Bi3AsS6 (R3m)

Bi3AsS6 was modelled from Bi3AsTe6 (R3m; itself a constructed crystal) by replacing Te by S.

The geometry is from r2SCAN+D3(BJ) (our DFT code, 500 eV cutoff) under symmetry constraints. Single-point runs followed with G0W0@HSE06 (VASP). Values from rVV10 (our DFT code) follow a separate relaxation.

Computing times, on virtual CPUs of a shared AMD EPYC server
Method | k-points | One run
r2SCAN+D3(BJ) (our DFT code) | 7×7×7 | 2.5 min on 1 CPU
rVV10 (our DFT code) | 7×7×7 | 86 s on 1 CPU
r2SCAN+rVV10 (VASP) | 7×7×7 | not given
HSE06+D3(BJ) (VASP) | 4×4×4 | not given
G0W0@HSE06 (VASP) | 3×3×3 | not given
evGW0@r2SCAN (VASP) | 3×3×3 | not given
One run is the wall time to compute the 10-atom cell from scratch, at fixed geometry with those k-points, plus any analysis of its bands, orbitals and charges, which differs between methods.

A machine-learned potential finds that this structure, once disturbed, distorts and gains at least 19 meV per atom. The G0W0@HSE06 gap is rough, as its basis and k-mesh aren't fully converged. Spin-orbit coupling is left out of the properties listed below, though the crystal holds Bi. The formation energy's elemental references include the S8 molecule.

The crystal is trigonal (R3m). Its primitive cell in extended XYZ format, in Å:
10
Lattice="-3.9109 0 0 1.9555 -3.387 0 1.9555 1.129 18.5514" pbc="T T T"
As -1.955 -1.129 3.448
S 0 -2.258 7.425
S 0 -2.258 1.848
S 1.955 -1.129 14.202
S 0 0 17.004
S 0 0 10.814
S 0 0 4.655
Bi 0 -2.258 18.505
Bi 0 -2.258 12.717
Bi -1.955 -1.129 8.911

At 0 K, r2SCAN+D3(BJ) finds it unstable, with imaginary vibration at the zone centre (down to 81i cm⁻¹).

Band gap (eV): r2SCAN+D3(BJ) gives 0.60, G0W0@HSE06 gives 0.85, rVV10 gives 0.34
Formation energy (eV/atom): r2SCAN+D3(BJ) gives −0.365, rVV10 gives −0.392
Volume per atom (Å³): r2SCAN+D3(BJ) gives 24.57, rVV10 gives 25.37
Harmonic-mean electron mass (m_e): r2SCAN+D3(BJ) gives 0.332, rVV10 gives 0.313

In r2SCAN+D3(BJ) the valence edge is mainly S p. The self-consistent evGW0@r2SCAN in the program VASP gives a band gap of 0.86 eV.